Relaxed structures from a DFT study of an ordered monolayer of the thiol C4H10S (R-SH → RS* + H*, R = butyl, H* on a surface anion) on bare anatase TiO2(101)

They can include metastable forms, forms that only their symmetry keeps from distorting, and reference structures, such as a clean host or a free molecule. Many lattices were held, and may come from another functional. Learned potentials proposed many of the starting structures, and made any amorphous part.

A slab (8 C, 20 H, 32 O, 2 S and 16 Ti atoms), relaxed in rev-vdW-DF2 with the first 12 atoms held:
78
Lattice="1.8875 5.1237 0 -7.5501 0 0 0 0 36" pbc="T T F"
O -3.777 1.525 1
O -0.002 1.525 1
O -5.664 3.627 1.66
O -1.889 3.627 1.66
Ti -3.776 3.12 1.879
Ti -0.001 3.12 1.879
Ti -3.777 0.345 2.408
Ti -0.002 0.345 2.408
O -3.777 5.083 2.402
O -0.002 5.083 2.402
O -3.776 2.171 3.378
O -0.001 2.171 3.378
O -5.662 5.034 4.482
O -1.886 5.036 4.476
Ti 0.002 1.649 5.321
Ti -3.771 1.653 5.334
O -5.662 2.069 5.396
O -1.883 2.068 5.395
O -3.773 3.565 5.98
O 0.003 3.566 5.985
Ti -5.662 3.928 6.076
Ti -1.884 3.942 6.058
O -3.775 0.629 6.888
O 0.011 0.629 6.889
O -1.89 3.544 8.025
O -5.656 3.546 8.05
Ti -3.768 0.214 8.849
Ti 0.005 0.219 8.807
O -5.657 0.618 8.942
O -1.879 0.607 8.925
O -3.772 2.091 9.546
O 0.008 2.106 9.519
Ti -1.88 2.488 9.613
Ti -5.66 2.46 9.68
O -5.629 4.315 10.429
O -1.885 4.287 10.414
O -1.871 2.076 11.547
O -5.694 2.124 11.629
Ti -5.676 3.95 12.313
Ti -1.852 3.892 12.411
O -3.759 4.333 12.499
O 0.019 4.282 12.469
O -3.745 0.659 13.124
O -0.003 0.658 13.159
Ti -1.865 1.133 13.154
Ti -5.628 0.993 13.264
O -1.868 2.81 13.922
O -5.579 2.859 14.012
H -5.164 3.335 14.775
S -5.648 0.07 15.55
H -1.409 4.81 15.595
S -1.995 0.125 15.69
H -3.263 2.134 16.036
H 0.419 1.899 16.112
H -1.582 2.312 16.535
C -6.272 1.425 16.615
C -2.455 1.644 16.601
H -5.483 2.195 16.683
H 0.076 0.221 17.952
C -6.643 0.948 18.016
C -2.854 1.387 18.047
H -3.713 0.692 18.073
H -4.073 3.157 18.215
H -5.79 0.399 18.455
H -0.332 2.655 18.526
H -2.031 0.883 18.582
H -2.388 3.414 18.644
C -3.224 2.697 18.749
C 0.529 2.106 18.945
H -6.191 2.835 18.973
C -3.565 2.517 20.227
H -0.622 0.915 20.372
C 0.213 1.635 20.365
H -4.364 1.771 20.363
H -3.911 3.462 20.679
H -6.468 1.128 20.816
H -2.69 2.173 20.8
H -0.06 2.476 21.022

A slab (8 C, 20 H, 32 O, 2 S and 16 Ti atoms), relaxed in rev-vdW-DF2 with the first 12 atoms held:
78
Lattice="1.8875 5.1237 0 -7.5501 0 0 0 0 36" pbc="T T F"
O -3.777 1.525 1
O -0.002 1.525 1
O -5.664 3.627 1.66
O -1.889 3.627 1.66
Ti -3.776 3.12 1.879
Ti -0.001 3.12 1.879
Ti -3.777 0.345 2.408
Ti -0.002 0.345 2.408
O -3.777 5.083 2.402
O -0.002 5.083 2.402
O -3.776 2.171 3.378
O -0.001 2.171 3.378
O -5.659 5.036 4.473
O -1.885 5.034 4.477
Ti -3.77 1.654 5.338
Ti 0.004 1.662 5.34
O -5.658 2.07 5.393
O -1.885 2.069 5.395
O -3.771 3.567 5.98
O 0.004 3.567 5.979
Ti -5.657 3.952 6.037
Ti -1.885 3.946 6.053
O -3.771 0.618 6.892
O 0.003 0.62 6.889
O -5.658 3.529 8.018
O -1.88 3.524 8.032
Ti -3.768 0.186 8.859
Ti 0.003 0.197 8.864
O -5.657 0.584 8.925
O -1.882 0.583 8.933
O -3.769 2.077 9.519
O 0.005 2.074 9.525
Ti -5.653 2.479 9.567
Ti -1.883 2.47 9.614
O -5.661 4.245 10.428
O -1.881 4.252 10.433
O -5.65 2.007 11.53
O -1.884 2.005 11.57
Ti -1.883 3.842 12.449
Ti -5.658 3.857 12.46
O -3.772 4.232 12.47
O 0.004 4.257 12.483
Ti -5.658 1.071 13.053
Ti -1.896 1.053 13.156
O -3.787 0.568 13.276
O 0.019 0.565 13.254
O -5.686 2.695 13.927
O -1.878 2.74 13.938
H -2.852 3.379 15.501
H -0.437 2.263 15.645
H 0.835 4.322 15.576
S -1.794 0.312 15.804
H -5.023 2.459 16.132
H -7.043 0.866 16.229
C -0.429 1.43 16.363
S -3.345 4.13 16.526
C -4.699 2.994 17.035
H -5.526 3.653 17.343
C -0.584 1.946 17.789
H -3.52 1.383 17.887
H -1.533 2.499 17.887
H 0.206 2.71 17.926
C -4.37 2.028 18.171
H -5.231 1.341 18.268
H -7.104 0.288 18.719
H -1.316 0.21 18.864
C -0.454 0.904 18.897
C -4.113 2.674 19.531
H -3.21 3.311 19.482
H -4.951 3.353 19.777
C -0.347 1.556 20.277
H 0.556 2.184 20.34
H -3.158 0.915 20.405
H -1.213 2.205 20.48
C -3.97 1.624 20.634
H -4.897 1.035 20.736
H -0.293 0.806 21.082
H -3.752 2.082 21.611

A slab (8 C, 20 H, 32 O, 2 S and 16 Ti atoms), relaxed in rev-vdW-DF2 with the first 12 atoms held:
78
Lattice="1.8875 5.1237 0 -7.5501 0 0 0 0 36" pbc="T T F"
O -3.777 1.525 1
O -0.002 1.525 1
O -5.664 3.627 1.66
O -1.889 3.627 1.66
Ti -3.776 3.12 1.879
Ti -0.001 3.12 1.879
Ti -3.777 0.345 2.408
Ti -0.002 0.345 2.408
O -3.777 5.083 2.402
O -0.002 5.083 2.402
O -3.776 2.171 3.378
O -0.001 2.171 3.378
O -5.66 5.036 4.476
O -1.888 5.034 4.482
Ti -3.774 1.65 5.321
Ti 0.004 1.653 5.335
O -5.658 2.069 5.395
O -1.887 2.069 5.396
O -3.772 3.567 5.983
O 0.002 3.565 5.981
Ti -5.66 3.942 6.058
Ti -1.887 3.928 6.076
O -3.766 0.629 6.889
O 0.001 0.629 6.889
O -5.665 3.545 8.025
O -1.883 3.546 8.052
Ti -3.772 0.221 8.806
Ti 0.005 0.213 8.851
O -5.655 0.605 8.929
O -1.884 0.621 8.938
O -3.768 2.107 9.52
O 0.001 2.092 9.545
Ti -5.657 2.49 9.614
Ti -1.885 2.46 9.679
O -5.673 4.288 10.417
O -1.844 4.316 10.429
O -5.646 2.074 11.541
O -1.919 2.124 11.635
Ti -1.9 3.95 12.306
Ti -5.631 3.888 12.423
O -3.758 4.275 12.458
O 0.012 4.332 12.518
O 0.026 0.653 13.135
Ti -5.651 1.123 13.141
O -3.78 0.659 13.157
Ti -1.866 0.996 13.277
O -5.66 2.794 13.915
O -1.806 2.872 14.019
H -1.309 3.296 14.758
S -1.865 0.154 15.596
S -5.764 0.068 15.652
H -4.409 0.069 15.846
H 0.466 1.971 16.057
H -3.29 2.031 16.231
H -5.396 2.348 16.374
C -6.18 1.601 16.565
C -2.41 1.536 16.674
H -1.603 2.291 16.694
H -3.51 0.318 18.088
C -2.695 1.067 18.099
C -6.443 1.399 18.05
H -7.258 0.665 18.182
H -0.154 3.145 18.193
H -1.809 0.54 18.496
H -5.555 0.969 18.544
H -6.013 3.463 18.538
H -3.943 2.756 18.634
C 0.728 2.729 18.711
C -3.063 2.222 19.035
H -2.242 2.961 19.042
C 0.449 2.605 20.207
H -0.332 1.852 20.404
H -4.169 1.021 20.487
C -3.339 1.747 20.461
H 0.105 3.561 20.634
H -6.2 2.297 20.759
H -2.456 1.247 20.891
H -3.604 2.585 21.125

A slab (8 C, 20 H, 48 O, 2 S and 24 Ti atoms), relaxed in rev-vdW-DF2 with the first 18 atoms held:
102
Lattice="-9.4376 5.1237 0 -1.8875 -5.1237 0 0 0 36" pbc="T T F"
O -1.889 -3.598 1
O -7.552 1.525 1
O -3.777 1.525 1
O -7.552 -1.496 1.66
O -3.777 -1.496 1.66
O -9.44 3.627 1.66
Ti -5.664 -2.004 1.879
Ti -1.889 -2.004 1.879
Ti -7.551 3.12 1.879
Ti -1.89 -4.779 2.408
O -9.439 -0.04 2.402
O -5.664 -0.04 2.402
O -1.889 -0.04 2.402
Ti -7.552 0.345 2.408
Ti -3.777 0.345 2.408
O -5.664 -2.953 3.378
O -1.889 -2.953 3.378
O -7.552 2.171 3.378
O -7.551 -0.092 4.477
O -3.775 -0.09 4.469
O -9.44 5.03 4.481
Ti -1.889 -3.481 5.321
Ti -7.55 1.649 5.335
Ti -3.774 1.661 5.339
O -3.772 -3.057 5.392
O -9.439 2.063 5.396
O -5.664 2.066 5.395
O -5.663 -1.56 5.98
O -1.886 -1.56 5.979
Ti -3.77 -1.175 6.035
O -7.551 3.561 5.977
Ti -7.554 -1.185 6.055
Ti -9.44 3.923 6.076
O -1.877 -4.503 6.89
O -7.554 0.62 6.893
O -3.772 0.621 6.883
O -7.564 -1.596 8.029
O -3.772 -1.585 8.012
O -9.429 3.528 8.049
Ti -1.884 -4.933 8.81
Ti -7.543 0.196 8.854
Ti -3.768 0.209 8.861
O -5.661 0.591 8.924
O -1.876 0.594 8.917
O -9.435 0.596 8.951
O -5.657 -3.037 9.495
O -1.885 -3.033 9.518
Ti -3.763 -2.631 9.562
O -7.548 2.072 9.564
Ti -5.66 2.471 9.61
Ti -9.442 2.436 9.688
O -7.536 -0.866 10.422
O -3.76 -0.859 10.421
O -9.421 4.289 10.43
O -3.808 -3.087 11.518
O -5.608 2.033 11.566
O -9.485 2.088 11.627
Ti -9.452 3.906 12.317
Ti -7.51 -1.261 12.421
Ti -3.772 -1.257 12.468
O -1.882 -0.884 12.471
O -9.417 -0.814 12.453
O -5.642 -0.849 12.473
Ti -3.769 -4.024 13.038
O -1.911 -4.505 13.166
O -7.523 0.616 13.196
Ti -5.629 1.097 13.173
O -3.744 0.575 13.277
Ti -9.407 0.945 13.283
O -3.764 -2.415 13.924
O -5.654 2.779 13.937
O -9.323 2.834 14.004
H -8.79 3.287 14.716
H -6.912 -0.534 15.529
H -1.217 -0.125 15.495
S -9.562 0.051 15.542
H -1.581 -3.149 15.59
S -5.706 0.071 15.696
H -6.769 2.214 16.081
C -10.905 1.099 16.245
C -0.92 0.391 16.432
H -3.574 -3.955 16.62
C -6.3 1.462 16.734
H -6.243 -2.712 16.81
H -2.821 -1.549 16.953
H -10.54 1.459 17.221
H -9.698 3.665 17.338
H -7.067 1.05 17.408
C -5.133 2.057 17.513
C -0.942 -0.622 17.577
H -7.937 -1.127 17.781
C -2.352 -1.137 17.862
H -4.665 1.273 18.134
H -2.997 -0.317 18.217
C -7.47 -1.908 18.407
H -5.5 -0.993 18.547
H -0.531 -0.141 18.484
H -2.356 -1.923 18.635
H -6.375 2.86 19.091
C -6.311 -1.324 19.215
H -6.63 -0.46 19.82
H -5.888 -2.075 19.902

A slab (8 C, 20 H, 48 O, 2 S and 24 Ti atoms), relaxed in rev-vdW-DF2 with the first 18 atoms held:
102
Lattice="-5.6626 -5.1237 0 5.6626 -5.1237 0 0 0 36" pbc="T T F"
O -0.002 -8.722 1
O -1.889 -3.598 1
O 1.886 -3.598 1
O -1.889 -6.62 1.66
O 1.886 -6.62 1.66
O -0.002 -1.496 1.66
Ti -0.001 -7.128 1.879
Ti -1.889 -2.004 1.879
Ti 1.886 -2.004 1.879
Ti -0.002 -9.903 2.408
O -3.777 -5.164 2.402
O -0.002 -5.164 2.402
O 3.773 -5.164 2.402
Ti -1.89 -4.779 2.408
Ti 1.885 -4.779 2.408
O -0.001 -8.077 3.378
O -1.889 -2.953 3.378
O 1.886 -2.953 3.378
O -1.892 -5.214 4.483
O 1.886 -5.206 4.47
O -0.001 -0.09 4.487
Ti -0.003 -8.611 5.332
Ti -1.886 -3.471 5.322
Ti 1.883 -3.441 5.324
O -1.889 -8.173 5.394
O 1.888 -8.176 5.392
O -0.003 -3.049 5.398
O -3.777 -6.68 5.987
O 0 -6.676 5.978
O 3.772 -6.678 5.982
Ti 1.884 -6.304 6.025
Ti -1.879 -6.314 6.078
Ti -0.008 -1.181 6.104
O -0.008 -9.612 6.898
O -1.877 -4.493 6.89
O 1.889 -4.485 6.881
O 1.876 -6.685 8.012
O -1.891 -6.704 8.055
O -0.001 -1.573 8.057
Ti -1.876 -4.911 8.811
Ti 1.881 -4.847 8.8
Ti -0.007 -10.065 8.868
O -3.775 -4.506 8.915
O 3.774 -4.499 8.943
O 0.001 -4.514 8.951
O -0.001 -8.141 9.539
Ti 1.888 -7.763 9.533
O -1.891 -3.019 9.515
O 1.885 -3.021 9.549
Ti -1.873 -7.783 9.697
Ti -0.015 -2.644 9.734
O -1.884 -5.931 10.43
O 1.926 -5.942 10.402
O -0.003 -0.82 10.455
O 1.871 -8.145 11.523
O -1.89 -8.129 11.645
O -0.032 -3.042 11.613
Ti -1.869 -6.336 12.32
Ti 1.878 -6.188 12.285
O 0.01 -5.952 12.452
O -3.765 -5.939 12.456
O 3.811 -5.921 12.538
Ti 0.017 -1.31 12.482
Ti -3.757 -4.03 12.985
O 1.894 -4.458 13.112
O -1.92 -4.48 13.19
O 0.072 -9.607 13.26
Ti -0.003 -4.081 13.404
Ti 3.852 -4.133 13.373
O 1.939 -7.429 13.945
O -1.809 -7.374 14.033
O 0.014 -2.349 14.016
H 2.372 -7 14.723
H -1.325 -6.89 14.768
S -0.03 -5.229 15.53
S 3.738 -4.961 15.589
H -2.852 -4.33 15.642
H 2.103 -3.233 16.04
H -0.729 -3.038 16.266
H 0.567 -8.528 16.481
C -0.941 -4.062 16.618
C 2.926 -3.675 16.622
C -2.445 -4.308 16.671
H -1.981 -8.014 16.806
H 2.747 -7.357 17.05
H -2.653 -5.307 17.099
C 0.987 -8.54 17.501
C -3.163 -3.223 17.477
H -0.507 -4.168 17.626
H 1.694 -5.056 17.72
C 2.413 -4.247 17.943
H 0.716 -9.508 17.953
H 0.488 -7.742 18.076
H 4.1 -5.53 18.362
H 1.842 -3.446 18.453
H -2.764 -3.216 18.509
C 3.493 -4.771 18.888
H 4.184 -3.949 19.148
H 2.221 -6.209 19.921
C 2.899 -5.373 20.16
H 2.315 -4.624 20.72
H 3.681 -5.758 20.832

A slab (8 C, 20 H, 48 O, 2 S and 24 Ti atoms), relaxed in rev-vdW-DF2 with the first 18 atoms held:
102
Lattice="-9.4376 5.1237 0 -1.8875 -5.1237 0 0 0 36" pbc="T T F"
O -1.889 -3.598 1
O -7.552 1.525 1
O -3.777 1.525 1
O -7.552 -1.496 1.66
O -3.777 -1.496 1.66
O -9.44 3.627 1.66
Ti -5.664 -2.004 1.879
Ti -1.889 -2.004 1.879
Ti -7.551 3.12 1.879
Ti -1.89 -4.779 2.408
O -9.439 -0.04 2.402
O -5.664 -0.04 2.402
O -1.889 -0.04 2.402
Ti -7.552 0.345 2.408
Ti -3.777 0.345 2.408
O -5.664 -2.953 3.378
O -1.889 -2.953 3.378
O -7.552 2.171 3.378
O -7.549 -0.091 4.468
O -3.776 -0.095 4.477
O -9.439 5.033 4.471
Ti -1.89 -3.466 5.34
Ti -3.774 1.645 5.34
Ti -7.55 1.659 5.34
O -3.776 -3.063 5.397
O -9.439 2.064 5.392
O -5.662 2.063 5.393
O -5.662 -1.562 5.977
O -1.889 -1.562 5.976
Ti -7.546 -1.176 6.028
O -7.55 3.563 5.974
Ti -9.439 3.948 6.032
Ti -3.779 -1.183 6.055
O -1.889 -4.512 6.889
O -7.551 0.611 6.885
O -3.773 0.608 6.894
O -7.544 -1.606 8.008
O -3.772 -1.617 8.033
O -9.442 3.516 8.011
Ti -1.89 -4.939 8.863
Ti -7.547 0.182 8.863
Ti -3.77 0.16 8.868
O -9.436 0.566 8.922
O -5.659 0.566 8.92
O -1.887 0.56 8.939
O -5.659 -3.066 9.522
O -1.887 -3.066 9.521
O -7.547 2.065 9.498
Ti -3.779 -2.67 9.622
Ti -9.435 2.469 9.557
Ti -5.654 2.467 9.55
O -7.546 -0.9 10.425
O -3.779 -0.898 10.44
O -9.434 4.223 10.427
O -9.425 1.974 11.517
O -5.673 1.97 11.508
O -3.765 -3.155 11.573
Ti -7.556 -1.326 12.468
Ti -3.769 -1.337 12.476
O -9.432 -0.929 12.465
O -5.668 -0.948 12.484
O -1.881 -0.916 12.484
Ti -9.437 3.821 12.463
Ti -9.425 1.042 13.036
Ti -5.661 1.017 13.014
Ti -1.891 1.014 13.165
O -1.859 -4.599 13.269
O -7.547 0.506 13.265
O -3.796 0.534 13.251
O -5.686 2.621 13.919
O -9.431 2.652 13.919
O -3.768 -2.441 13.951
H -6.404 -0.85 15.663
S -1.984 0.008 15.718
H -8.839 -0.12 15.816
H -7.691 1.228 15.799
H -0.677 -0.313 15.884
H -3.165 -2.878 16.28
H -6.034 2.439 16.296
C -8.051 0.383 16.415
H -4.893 -3.171 16.563
C -6.89 -0.589 16.617
C -3.883 -3.586 16.72
H -10.33 1.94 16.724
H -8.923 2.976 17.031
H -6.125 -0.145 17.276
S -5.489 2.961 17.419
C -9.53 2.157 17.453
C -8.654 0.932 17.709
C -3.623 -3.828 18.2
H -9.228 0.139 18.219
H -2.654 -4.346 18.333
H -7.834 1.212 18.396
H -10 2.524 18.379
H -2.875 -1.824 18.501
H -2.511 0.628 18.615
H -4.592 -2.019 18.874
C -3.605 -2.505 18.974
C -3.261 -2.694 20.45
H -2.267 -3.157 20.568
H -3.994 -3.349 20.949
H -3.249 -1.734 20.988

A slab (4 C, 10 H, 32 O, 1 S and 16 Ti atoms), relaxed in rev-vdW-DF2 with the first 12 atoms held:
63
Lattice="1.8875 5.1237 0 -7.5501 0 0 0 0 36" pbc="T T F"
O -3.777 1.525 1
O -0.002 1.525 1
O -5.664 3.627 1.66
O -1.889 3.627 1.66
Ti -3.776 3.12 1.879
Ti -0.001 3.12 1.879
Ti -3.777 0.345 2.408
Ti -0.002 0.345 2.408
O -3.777 5.083 2.402
O -0.002 5.083 2.402
O -3.776 2.171 3.378
O -0.001 2.171 3.378
O -5.662 5.032 4.476
O -1.886 5.034 4.469
Ti 0.002 1.65 5.338
Ti -3.774 1.661 5.339
O -5.662 2.065 5.395
O -1.885 2.066 5.392
O -3.773 3.563 5.976
O 0.002 3.564 5.978
Ti -1.884 3.948 6.031
Ti -5.663 3.942 6.054
O -3.777 0.616 6.886
O 0.004 0.613 6.891
O -5.657 3.516 8.03
O -1.888 3.524 8.01
Ti -3.776 0.196 8.859
Ti 0.003 0.174 8.86
O -5.662 0.572 8.937
O -1.885 0.579 8.916
O -3.774 2.068 9.52
O 0.003 2.069 9.514
Ti -5.665 2.462 9.619
Ti -1.88 2.474 9.553
O -5.668 4.241 10.433
O -1.881 4.238 10.421
O -1.877 1.998 11.515
O -5.662 1.992 11.571
Ti -1.888 3.849 12.446
Ti -5.656 3.822 12.455
O -3.774 4.244 12.459
O 0.002 4.223 12.469
Ti -1.884 1.064 13.033
Ti -5.674 1.049 13.172
O -3.755 0.543 13.271
O -0.017 0.553 13.291
O -5.654 2.721 13.947
O -1.913 2.682 13.918
H -3.197 3.948 15.289
H -5.751 4.25 15.593
S -5.432 0.075 15.696
H -0.228 1.69 15.945
H -2.249 0.292 16.235
C -5.199 4.801 16.368
C -0.26 0.957 16.772
H -2.368 2.736 16.963
C -1.721 0.669 17.133
H -5.055 4.135 17.234
H 0.253 1.426 17.632
C -2.442 1.9 17.675
H -3.509 1.693 17.851
H 0.121 4.972 17.873
H -1.995 2.233 18.626

A slab (4 C, 10 H, 32 O, 1 S and 16 Ti atoms), relaxed in rev-vdW-DF2 with the first 12 atoms held:
63
Lattice="1.8875 5.1237 0 -7.5501 0 0 0 0 36" pbc="T T F"
O -3.777 1.525 1
O -0.002 1.525 1
O -5.664 3.627 1.66
O -1.889 3.627 1.66
Ti -3.776 3.12 1.879
Ti -0.001 3.12 1.879
Ti -3.777 0.345 2.408
Ti -0.002 0.345 2.408
O -3.777 5.083 2.402
O -0.002 5.083 2.402
O -3.776 2.171 3.378
O -0.001 2.171 3.378
O -5.662 5.032 4.476
O -1.885 5.035 4.468
Ti 0.003 1.649 5.338
Ti -3.774 1.661 5.338
O -5.662 2.065 5.394
O -1.885 2.065 5.393
O -3.773 3.563 5.973
O 0.002 3.564 5.979
Ti -1.883 3.948 6.029
Ti -5.663 3.943 6.054
O -3.78 0.616 6.886
O 0.007 0.612 6.891
O -5.654 3.515 8.031
O -1.89 3.524 8.005
Ti -3.778 0.194 8.857
Ti 0.006 0.17 8.863
O -5.661 0.568 8.942
O -1.885 0.575 8.912
O -3.775 2.065 9.522
O 0.005 2.069 9.505
Ti -1.88 2.469 9.544
Ti -5.666 2.464 9.62
O -5.674 4.238 10.437
O -1.878 4.232 10.418
O -1.866 1.986 11.498
O -5.672 1.989 11.576
Ti -1.895 3.835 12.434
Ti -5.657 3.809 12.474
O -3.777 4.234 12.459
O 0 4.195 12.487
Ti -1.88 1.047 13.012
O -3.757 0.534 13.237
Ti -5.671 1.04 13.168
O -0.018 0.548 13.277
O -1.943 2.657 13.901
O -5.617 2.705 13.964
H -3.404 3.919 15.273
S -5.652 0.031 15.71
H -3.527 1.182 15.658
H -1.143 3.814 15.789
C -4.012 0.516 16.389
H -1.237 0.312 16.494
H -6.44 2.969 16.571
C -1.257 4.425 16.702
C 0.131 4.795 17.231
H -4.231 1.104 17.295
H -1.776 3.785 17.442
C 0.969 3.544 17.502
H -5.585 3.804 17.89
H -1.852 0.275 18.153
H 0.472 2.889 18.237

A slab (4 C, 10 H, 32 O, 1 S and 16 Ti atoms), relaxed in rev-vdW-DF2 with the first 12 atoms held:
63
Lattice="1.8875 5.1237 0 -7.5501 0 0 0 0 36" pbc="T T F"
O -3.777 1.525 1
O -0.002 1.525 1
O -5.664 3.627 1.66
O -1.889 3.627 1.66
Ti -3.776 3.12 1.879
Ti -0.001 3.12 1.879
Ti -3.777 0.345 2.408
Ti -0.002 0.345 2.408
O -3.777 5.083 2.402
O -0.002 5.083 2.402
O -3.776 2.171 3.378
O -0.001 2.171 3.378
O -5.659 5.037 4.474
O -1.888 5.034 4.487
Ti -3.771 1.645 5.32
Ti 0.004 1.664 5.338
O -5.657 2.068 5.397
O -1.887 2.073 5.394
O -3.772 3.57 5.988
O 0.004 3.564 5.98
Ti -5.656 3.951 6.041
Ti -1.888 3.928 6.089
O -3.752 0.631 6.894
O -0.009 0.629 6.89
O -5.667 3.547 8.02
O -1.878 3.541 8.058
Ti -3.768 0.202 8.81
Ti 0.008 0.228 8.861
O -5.653 0.616 8.907
O -1.883 0.606 8.97
O -3.767 2.102 9.532
O 0.004 2.093 9.547
Ti -5.646 2.503 9.569
Ti -1.891 2.449 9.722
O -5.631 4.275 10.422
O -1.887 4.312 10.438
O -5.665 2.048 11.532
O -1.9 2.12 11.657
Ti -1.872 3.926 12.323
O 0.019 4.379 12.426
Ti -5.644 3.91 12.452
O -3.76 4.288 12.467
Ti -5.652 1.131 13.065
O -3.791 0.632 13.301
O 0.039 0.593 13.338
Ti -1.885 0.975 13.416
O -5.677 2.761 13.912
O -1.737 2.87 14.013
H -1.289 3.318 14.782
S -2.119 0.093 15.613
H -5.399 4.821 15.577
H 0.964 2.682 16.269
C 1.385 4.789 16.365
H -4.115 2.995 16.605
C -6.198 3.404 17.008
H -0.267 0.444 17.109
H -5.142 0.807 17.278
C -4.808 2.953 17.467
H 0.649 3.403 17.862
C -4.817 1.536 18.038
H -4.416 3.661 18.219
H -3.813 1.229 18.371
H -5.503 1.456 18.898
